Relaxed point defects in In7As5Te3 (R3m)

Each is one defect in a periodic cell, named by the atoms that it adds and removes. Nearby atoms may have rearranged, and its site needn't be the most stable one. Unless it was free, the lattice is the bulk crystal's, which may come from another functional.

In in place of one As atom (As19In29Te12, charge -1, atomic moments summing to 0.6 μB), loosely relaxed in r2SCAN+rVV10:
60
Lattice="0 9.971 7.0674 8.6351 -4.9855 7.0674 8.6351 4.9855 -7.0674" pbc="T T T"
In 8.793 4.881 -5.472
In 8.523 2.69 -3.74
In 10.541 6.228 -3.737
In 12.881 2.538 -3.557
In 6.943 5.965 -3.549
Te 8.619 2.284 -0.87
As 4.312 2.497 -0.872
As 12.963 2.487 -0.871
Te 10.967 6.355 -0.87
As 8.63 9.972 -0.873
Te 6.168 6.408 -0.734
In 6.434 3.739 0.129
In 10.835 3.719 0.097
In 8.613 7.514 0.131
In 4.329 0.063 0.162
In 12.925 0.058 0.186
In 2.234 3.746 0.171
In 15.05 3.732 0.185
In 6.511 11.15 0.169
In 10.749 11.171 0.161
As 4.403 7.423 2.141
As 8.642 -0.013 2.261
As 12.966 7.473 2.263
As 10.819 3.724 2.722
As 4.314 0.089 2.779
As 13.026 0.076 2.796
As 15.086 3.638 2.795
As 6.466 3.677 2.753
As 2.18 3.841 2.783
As 8.679 7.516 2.754
As 6.397 11.145 2.781
As 10.727 11.167 2.778
In 8.627 -2.35 3.407
In 10.679 1.135 3.398
In 12.995 5.136 3.401
In 4.364 5.167 3.431
In 2.403 8.582 3.392
In 6.335 8.59 3.428
In 14.98 8.664 3.403
In 12.88 -2.453 3.501
In 6.655 1.113 3.5
In 8.636 4.984 3.492
In 17.201 5.034 3.5
In 10.998 8.628 3.503
Te 10.982 1.374 6.225
Te 4.33 4.757 6.242
Te 12.939 4.754 6.229
As 8.641 4.983 6.176
Te 1.941 8.846 6.238
Te 6.676 8.835 6.239
Te 8.643 -2.689 6.258
Te 6.174 1.4 6.314
Te 15.28 8.817 6.255
Te 10.506 8.907 6.315
In 8.609 2.529 7.163
In 6.537 6.203 7.196
In 10.751 6.234 7.165
As 8.653 2.564 9.785
As 10.747 6.179 9.788
As 6.446 6.252 9.817

Te in place of one As atom (As39In56Te25, charge +1), relaxed in r2SCAN+rVV10:
120
Lattice="17.2702 0 0 8.6351 -14.9565 0 8.6351 -4.9855 -14.1348" pbc="T T T"
In 21.593 -19.877 -14.052
In 30.224 -19.876 -14.051
In 19.474 -16.231 -14.056
In 32.342 -16.231 -14.057
In 23.791 -8.757 -14.053
In 28.026 -8.757 -14.055
In 23.718 -16.23 -14.027
In 28.097 -16.228 -14.028
In 17.274 -12.402 -14.023
In 25.908 -12.409 -14.025
In 15.151 -8.754 -14.025
In 19.398 -8.754 -14.025
As 12.953 -12.458 -11.926
As 21.583 -12.459 -11.922
As 17.267 -4.987 -11.925
Te 8.632 -4.984 -11.784
As 15.074 -16.154 -11.432
As 19.464 -16.158 -11.432
As 23.714 -16.213 -11.407
As 28.096 -16.214 -11.408
As 17.269 -12.427 -11.403
As 25.904 -12.442 -11.404
As 10.805 -8.767 -11.428
As 23.738 -8.767 -11.427
As 15.151 -8.738 -11.406
As 19.392 -8.735 -11.404
As 13 -4.983 -11.427
As 21.537 -4.981 -11.426
In 21.608 -14.751 -10.671
In 12.929 -14.749 -10.674
In 10.95 -11.331 -10.697
In 14.953 -11.302 -10.704
In 19.583 -11.301 -10.699
In 23.588 -11.331 -10.699
In 17.27 -7.287 -10.674
In 15.289 -3.816 -10.698
In 19.246 -3.815 -10.701
In 19.499 -18.649 -10.615
In 32.308 -18.646 -10.612
In 25.906 -14.968 -10.641
In 17.271 -14.942 -10.617
In 12.971 -7.497 -10.616
In 21.575 -7.495 -10.616
In 25.906 -7.549 -10.588
As 17.272 -14.937 -7.955
As 25.906 -14.949 -7.967
As 12.965 -7.478 -7.954
As 21.581 -7.477 -7.954
Te 21.592 -15.251 -7.863
Te 12.955 -15.247 -7.865
Te 10.581 -11.094 -7.889
Te 15.33 -11.097 -7.893
Te 19.215 -11.094 -7.887
Te 23.96 -11.102 -7.891
Te 17.275 -7.775 -7.861
Te 14.897 -3.616 -7.89
Te 19.639 -3.62 -7.894
Te 8.641 -7.807 -7.782
Te 6.251 -3.611 -7.807
Te 11.03 -3.613 -7.81
In 25.905 -17.384 -6.954
In 15.142 -13.732 -6.954
In 19.403 -13.734 -6.953
In 23.789 -13.744 -6.956
In 28.023 -13.742 -6.958
In 12.958 -9.923 -6.951
In 21.589 -9.921 -6.95
In 15.087 -6.258 -6.954
In 19.459 -6.257 -6.954
In 17.276 -17.36 -6.931
In 10.856 -6.28 -6.935
In 23.692 -6.281 -6.935
As 8.634 -9.97 -4.839
As 17.269 -9.969 -4.848
As 4.314 -2.489 -4.839
As 12.955 -2.489 -4.841
As 10.763 -13.722 -4.339
As 15.147 -13.723 -4.337
As 19.395 -13.721 -4.335
As 23.779 -13.723 -4.338
As 12.952 -9.945 -4.333
As 21.587 -9.944 -4.332
As 6.443 -6.244 -4.319
As 10.832 -6.246 -4.321
As 15.078 -6.243 -4.336
As 19.465 -6.244 -4.337
As 8.636 -2.464 -4.316
As 17.27 -2.469 -4.335
In 12.957 -12.473 -3.582
In 21.587 -12.472 -3.581
In 8.635 -12.284 -3.627
In 17.27 -12.274 -3.612
In 6.628 -8.815 -3.63
In 10.641 -8.815 -3.633
In 15.266 -8.811 -3.637
In 19.273 -8.81 -3.64
In 8.639 -4.995 -3.567
In 17.273 -4.997 -3.582
In 4.314 -4.795 -3.605
In 12.959 -4.795 -3.607
In 2.306 -1.329 -3.644
In 6.319 -1.329 -3.632
In 10.953 -1.329 -3.631
In 14.963 -1.33 -3.647
As 12.961 -12.452 -0.905
As 21.583 -12.451 -0.904
As 8.639 -4.976 -0.892
As 17.273 -4.985 -0.905
Te 8.64 -12.751 -0.81
Te 17.275 -12.76 -0.795
Te 6.261 -8.593 -0.817
Te 11.013 -8.598 -0.821
Te 14.897 -8.601 -0.822
Te 19.645 -8.604 -0.826
Te 4.323 -5.282 -0.792
Te 12.958 -5.282 -0.793
Te 1.948 -1.124 -0.829
Te 6.697 -1.128 -0.821
Te 10.578 -1.124 -0.819
Te 15.324 -1.129 -0.832

As in place of one Te atom (As41In56Te23, charge -1), relaxed in r2SCAN+rVV10:
120
Lattice="17.2702 0 0 8.6351 -14.9565 0 8.6351 -4.9855 -14.1348" pbc="T T T"
In 21.606 -19.878 -13.989
In 30.229 -19.881 -14.013
In 19.481 -16.241 -14.02
In 23.72 -16.245 -13.994
In 28.105 -16.238 -14.015
In 32.355 -16.24 -14.023
In 17.283 -12.402 -14.017
In 25.909 -12.401 -14.02
In 15.156 -8.754 -14.015
In 19.402 -8.757 -14.019
In 23.793 -8.759 -14.027
In 28.031 -8.757 -14.027
As 12.952 -12.458 -11.911
As 21.588 -12.462 -11.907
As 8.637 -4.981 -11.908
As 17.214 -4.945 -11.844
As 23.719 -16.261 -11.378
As 15.082 -16.214 -11.4
As 19.483 -16.227 -11.399
As 28.097 -16.217 -11.395
As 17.273 -12.441 -11.395
As 25.909 -12.443 -11.399
As 10.762 -8.741 -11.406
As 15.146 -8.733 -11.395
As 19.393 -8.735 -11.397
As 23.788 -8.741 -11.405
As 21.587 -4.958 -11.391
As 12.992 -4.945 -11.372
In 12.951 -14.77 -10.676
In 21.622 -14.781 -10.679
In 10.947 -11.305 -10.695
In 14.96 -11.3 -10.7
In 19.589 -11.304 -10.694
In 23.6 -11.308 -10.701
In 8.642 -7.294 -10.678
In 17.273 -7.275 -10.654
In 6.634 -3.829 -10.694
In 10.666 -3.849 -10.702
In 19.265 -3.834 -10.674
In 17.287 -14.974 -10.642
In 25.888 -14.97 -10.624
In 12.944 -7.472 -10.627
In 21.593 -7.49 -10.641
In 15.286 -3.84 -10.418
As 17.283 -14.951 -7.964
As 25.911 -15.006 -7.953
As 21.588 -7.467 -7.963
As 13.002 -7.443 -7.958
Te 12.965 -15.263 -7.855
Te 21.603 -15.274 -7.856
Te 10.601 -11.106 -7.88
Te 15.337 -11.095 -7.883
Te 19.219 -11.097 -7.879
Te 23.965 -11.102 -7.881
Te 8.646 -7.783 -7.855
Te 6.271 -3.616 -7.879
Te 11.024 -3.617 -7.881
As 14.809 -3.559 -7.856
Te 19.593 -3.599 -7.863
Te 17.238 -7.735 -7.839
In 15.094 -6.017 -7.058
In 17.288 -17.396 -6.954
In 23.811 -13.762 -6.971
In 28.014 -13.769 -6.964
In 15.16 -13.743 -6.961
In 19.417 -13.748 -6.962
In 12.97 -9.88 -6.959
In 21.594 -9.907 -6.953
In 10.862 -6.274 -6.971
In 19.455 -6.251 -6.971
In 23.716 -6.267 -6.959
In 17.067 -2.568 -7.047
As 8.637 -9.966 -4.844
As 17.273 -9.967 -4.846
As 4.323 -2.488 -4.845
As 12.962 -2.492 -4.85
As 15.087 -6.238 -4.404
As 17.273 -2.475 -4.396
As 10.767 -13.725 -4.338
As 15.159 -13.728 -4.338
As 19.401 -13.725 -4.336
As 23.793 -13.732 -4.344
As 12.96 -9.947 -4.334
As 21.591 -9.948 -4.329
As 6.447 -6.243 -4.334
As 10.844 -6.247 -4.344
As 19.462 -6.241 -4.342
As 8.642 -2.468 -4.328
In 15.27 -8.784 -3.653
In 2.295 -1.347 -3.653
In 12.962 -12.476 -3.575
In 21.6 -12.481 -3.577
In 8.641 -12.281 -3.614
In 17.28 -12.273 -3.604
In 6.634 -8.812 -3.63
In 10.65 -8.811 -3.637
In 19.278 -8.805 -3.637
In 8.65 -4.999 -3.577
In 17.254 -4.984 -3.586
In 4.315 -4.8 -3.613
In 12.986 -4.809 -3.622
In 14.986 -1.353 -3.645
In 6.327 -1.338 -3.627
In 10.965 -1.34 -3.627
As 12.965 -12.46 -0.897
As 21.593 -12.455 -0.897
As 8.64 -4.977 -0.897
As 17.276 -4.979 -0.904
Te 8.646 -12.772 -0.79
Te 17.278 -12.773 -0.787
Te 6.274 -8.605 -0.814
Te 11.017 -8.605 -0.816
Te 14.915 -8.616 -0.827
Te 19.648 -8.605 -0.817
Te 4.327 -5.289 -0.789
Te 12.959 -5.289 -0.794
Te 1.969 -1.126 -0.826
Te 6.704 -1.122 -0.812
Te 10.585 -1.124 -0.812
Te 15.328 -1.125 -0.82
